Relaxed point defects in PbHfS3 (Pnma)

Each is one defect in a periodic cell, named by the atoms that it adds and removes. Nearby atoms may have rearranged, and its site needn't be the most stable one. Unless it was free, the lattice is the bulk crystal's, which may come from another functional.

One S vacancy (Hf12Pb12S35, charge +2), loosely relaxed in r2SCAN:
59
Lattice="9.1804 3.7651 0 0 11.2953 0 0 0 14.0546" pbc="T T T"
S 6.227 4.633 0.214
S 6.264 8.533 0.231
S 6.314 12.216 0.152
Hf 1.421 0.935 0.321
Hf 1.646 4.708 0.746
Hf 1.67 8.519 0.76
S 0.054 2.717 1.49
S 0.06 6.594 1.518
S 0.048 10.441 1.454
Pb 4.856 2.955 2.155
Pb 4.442 6.562 2.498
Pb 4.899 10.17 2.497
S 2.697 4.54 2.955
S 2.686 8.576 2.996
S 6.936 4.672 4.021
S 6.901 8.51 3.99
S 7.018 12.242 4.053
Pb 8.784 6.592 4.574
Pb 8.886 10.36 4.656
Pb 8.859 14.117 4.731
S 4.377 10.391 5.54
S 4.39 2.8 5.554
S 4.37 6.596 5.572
Hf 5.926 4.701 6.34
Hf 5.934 8.488 6.363
Hf 5.971 12.244 6.354
S 1.517 0.957 6.821
S 1.498 4.712 6.881
S 1.487 8.473 6.878
S 7.461 6.601 7.085
S 7.474 10.342 7.132
S 7.478 14.132 7.155
Hf 2.995 2.843 7.716
Hf 2.967 6.585 7.737
Hf 2.965 10.359 7.718
S 4.592 4.717 8.504
S 4.58 8.49 8.5
S 4.589 12.228 8.499
Pb 0.108 0.973 9.257
Pb 0.155 4.708 9.388
Pb 0.127 8.459 9.394
S 2.012 2.81 9.98
S 2.018 6.591 10.017
S 1.961 10.389 9.962
S 6.742 2.837 11.1
S 6.819 10.324 11.11
S 6.671 6.568 11.208
Pb 4.905 12.199 11.568
Pb 4.778 4.666 11.731
Pb 4.854 8.506 11.658
S 0.071 0.977 12.453
S 0.227 8.484 12.631
S 0.156 4.651 12.666
Hf 7.864 10.373 13.377
Hf 7.752 14.041 13.353
Hf 7.693 6.659 13.46
S 3.095 2.768 13.946
S 3.092 6.587 13.943
S 3.12 10.448 14.052

One S vacancy (Hf12Pb12S35), relaxed in r2SCAN:
59
Lattice="9.1804 3.7651 0 0 11.2953 0 0 0 14.0546" pbc="T T T"
S 6.216 4.724 0.143
S 6.204 8.455 0.128
S 6.2 12.236 0.17
Hf 1.458 0.936 0.431
Hf 1.509 4.701 0.754
Hf 1.515 8.478 0.753
S 9.148 6.498 1.462
S 9.071 10.352 1.486
S 9.145 14.211 1.472
Pb 4.228 2.577 2.415
Pb 4.289 6.591 2.51
Pb 4.251 10.573 2.466
S 2.401 4.626 3.034
S 2.39 8.548 3.047
S 7.042 4.709 4.041
S 7.055 8.459 4.017
S 7.045 12.242 4.041
Pb 8.928 6.586 4.615
Pb 8.942 10.351 4.577
Pb 8.909 14.122 4.64
S 4.478 2.813 5.563
S 4.475 6.591 5.575
S 4.473 10.366 5.565
Hf 6.081 4.702 6.32
Hf 6.088 8.482 6.315
Hf 6.074 12.231 6.335
S 1.618 0.945 6.869
S 1.593 4.713 6.91
S 1.591 8.472 6.92
S 7.574 6.594 7.143
S 7.575 10.35 7.14
S 7.575 14.116 7.158
Hf 3.102 2.835 7.723
Hf 3.088 6.589 7.737
Hf 3.093 10.352 7.731
S 4.693 4.708 8.496
S 4.697 8.477 8.488
S 4.691 12.238 8.508
Pb 0.228 0.943 9.328
Pb 0.245 4.715 9.426
Pb 0.249 8.467 9.45
S 2.093 2.816 9.999
S 2.124 6.592 10.032
S 2.102 10.368 10.009
S 6.713 2.828 11.108
S 6.75 6.577 11.066
S 6.722 10.361 11.08
Pb 4.876 8.46 11.632
Pb 4.859 4.718 11.712
Pb 4.846 12.234 11.656
S 0.113 0.928 12.498
S 0.12 4.716 12.62
S 0.106 8.475 12.632
Hf 7.679 6.625 13.377
Hf 7.711 10.345 13.373
Hf 7.659 14.094 13.41
S 3.011 2.836 13.913
S 3.022 10.338 13.942
S 2.99 6.588 13.993

One S vacancy (Hf12Pb12S35, charge +1, atomic moments summing to 0.4 μB), loosely relaxed in r2SCAN:
59
Lattice="9.1804 3.7651 0 0 11.2953 0 0 0 14.0546" pbc="T T T"
S 6.271 4.688 0.176
S 6.271 8.488 0.162
S 6.3 12.218 0.159
Hf 1.468 0.93 0.348
Hf 1.626 4.694 0.748
Hf 1.634 8.494 0.751
S 0.056 2.719 1.468
S 0.02 6.584 1.504
S 0.051 10.449 1.465
Pb 4.54 2.691 2.406
Pb 4.431 6.58 2.47
Pb 4.564 10.46 2.532
S 2.594 4.593 2.995
S 2.582 8.566 3.008
S 6.948 4.682 4.016
S 6.946 8.506 3.993
S 7.012 12.239 4.049
Pb 8.809 6.6 4.583
Pb 8.898 10.344 4.608
Pb 8.855 14.131 4.682
S 4.402 2.8 5.547
S 4.391 6.598 5.56
S 4.393 10.383 5.551
Hf 5.96 4.709 6.319
Hf 5.98 8.479 6.326
Hf 5.997 12.237 6.355
S 1.537 0.954 6.826
S 1.516 4.713 6.88
S 1.511 8.473 6.885
S 7.485 6.595 7.1
S 7.494 10.345 7.122
S 7.49 14.131 7.142
Hf 3.007 2.84 7.716
Hf 2.998 6.589 7.728
Hf 2.986 10.358 7.727
S 4.608 4.709 8.484
S 4.605 8.49 8.479
S 4.607 12.236 8.495
Pb 0.132 0.954 9.269
Pb 0.169 4.718 9.395
Pb 0.159 8.466 9.411
S 2.011 2.811 9.972
S 2.041 6.594 10.009
S 1.997 10.382 9.981
S 6.762 2.832 11.118
S 6.741 6.57 11.131
S 6.818 10.34 11.092
Pb 4.924 12.207 11.626
Pb 4.908 8.484 11.655
Pb 4.857 4.692 11.768
S 0.13 0.948 12.462
S 0.189 4.68 12.643
S 0.202 8.48 12.638
Hf 7.72 6.638 13.415
Hf 7.839 10.348 13.379
Hf 7.739 14.065 13.398
S 3.095 2.785 13.942
S 3.079 6.588 13.955
S 3.108 10.393 13.992

One S vacancy (Hf12Pb12S35, charge -2), loosely relaxed in r2SCAN:
59
Lattice="9.1804 3.7651 0 0 11.2953 0 0 0 14.0546" pbc="T T T"
S 6.254 8.497 0.011
S 6.268 4.718 0.076
S 6.271 12.189 0.153
Hf 1.489 0.741 0.672
Hf 1.52 8.438 0.734
Hf 1.288 4.82 0.891
S 9.109 6.504 1.398
Pb 3.916 2.999 1.504
S 8.99 10.467 1.48
S 9.061 14.108 1.468
Pb 4.456 10.421 2.433
Pb 4.224 6.433 2.559
S 2.593 12.297 2.855
S 2.52 8.521 3.004
S 2.235 4.707 3.162
S 7.091 4.727 4.066
S 7.124 8.459 4.063
S 7.064 12.212 4.056
Pb 8.914 14.103 4.562
Pb 9.01 6.576 4.667
Pb 8.986 10.36 4.679
S 4.509 10.339 5.55
S 4.497 2.834 5.578
S 4.494 6.587 5.592
Hf 6.081 4.68 6.33
Hf 6.119 8.462 6.338
Hf 6.06 12.257 6.341
S 1.627 0.956 6.909
S 1.609 8.468 6.914
S 1.606 4.694 6.958
S 7.59 14.118 7.149
S 7.595 6.578 7.157
S 7.587 10.348 7.16
Hf 3.149 2.823 7.746
Hf 3.067 6.571 7.74
Hf 3.115 10.365 7.721
S 4.713 4.729 8.515
S 4.703 8.468 8.475
S 4.705 12.209 8.496
Pb 0.252 0.983 9.467
Pb 0.196 8.483 9.479
Pb 0.145 4.712 9.592
S 2.172 2.811 10.047
S 2.094 6.604 10.018
S 2.128 10.362 9.993
S 7.085 10.337 10.898
S 6.824 6.603 10.996
S 6.538 2.698 11.127
Pb 4.976 8.772 11.498
Pb 4.904 4.772 11.638
Pb 4.233 12.238 12.295
S 0.175 0.913 12.542
S 0.245 4.667 12.632
S 0.183 8.506 12.577
Hf 7.743 10.353 13.216
Hf 7.737 6.587 13.304
Hf 7.674 14.087 13.256
S 3.056 10.224 13.927
S 2.983 6.484 14.049

One S vacancy (Hf12Pb12S35, charge -1, atomic moments summing to 0.6 μB), relaxed in r2SCAN:
59
Lattice="9.1804 3.7651 0 0 11.2953 0 0 0 14.0546" pbc="T T T"
S 6.26 8.478 0.049
S 6.257 4.743 0.113
S 6.232 12.181 0.18
Hf 1.504 8.461 0.715
Hf 1.372 0.667 0.755
Hf 1.353 4.963 0.802
S 0.062 2.805 1.35
S 8.982 10.439 1.477
S 8.993 14.04 1.504
Pb 4.152 2.801 1.601
Pb 4.325 6.53 2.431
Pb 4.381 10.365 2.494
S 2.485 4.637 2.947
S 2.533 12.266 2.909
S 2.484 8.464 3.008
S 7.108 8.457 4.047
S 7.115 4.716 4.064
S 7.085 12.222 4.072
Pb 8.992 6.581 4.683
Pb 8.955 10.363 4.701
Pb 8.944 14.102 4.657
S 4.504 2.825 5.575
S 4.495 6.582 5.563
S 4.504 10.342 5.556
Hf 6.079 4.688 6.321
Hf 6.112 8.458 6.32
Hf 6.069 12.249 6.351
S 1.619 0.954 6.906
S 1.61 4.69 6.926
S 1.604 8.472 6.9
S 7.59 6.583 7.159
S 7.586 10.336 7.171
S 7.581 14.122 7.179
Hf 3.154 2.824 7.737
Hf 3.076 6.576 7.713
Hf 3.11 10.366 7.726
S 4.706 4.731 8.507
S 4.699 8.461 8.468
S 4.697 12.213 8.497
Pb 0.267 0.96 9.435
Pb 0.192 4.706 9.532
Pb 0.21 8.473 9.452
S 2.153 2.819 10.043
S 2.098 6.602 10
S 2.123 10.35 9.996
S 6.917 10.374 10.947
S 6.832 6.582 11.014
S 6.468 2.729 11.17
Pb 5.003 8.602 11.499
Pb 4.853 4.812 11.686
Pb 4.207 12.453 12.374
S 0.156 0.888 12.576
S 0.232 4.698 12.593
S 0.128 8.503 12.569
Hf 7.715 10.342 13.206
Hf 7.754 6.604 13.332
Hf 7.649 14.092 13.273
S 3.011 6.586 13.941
S 3.037 10.287 13.943
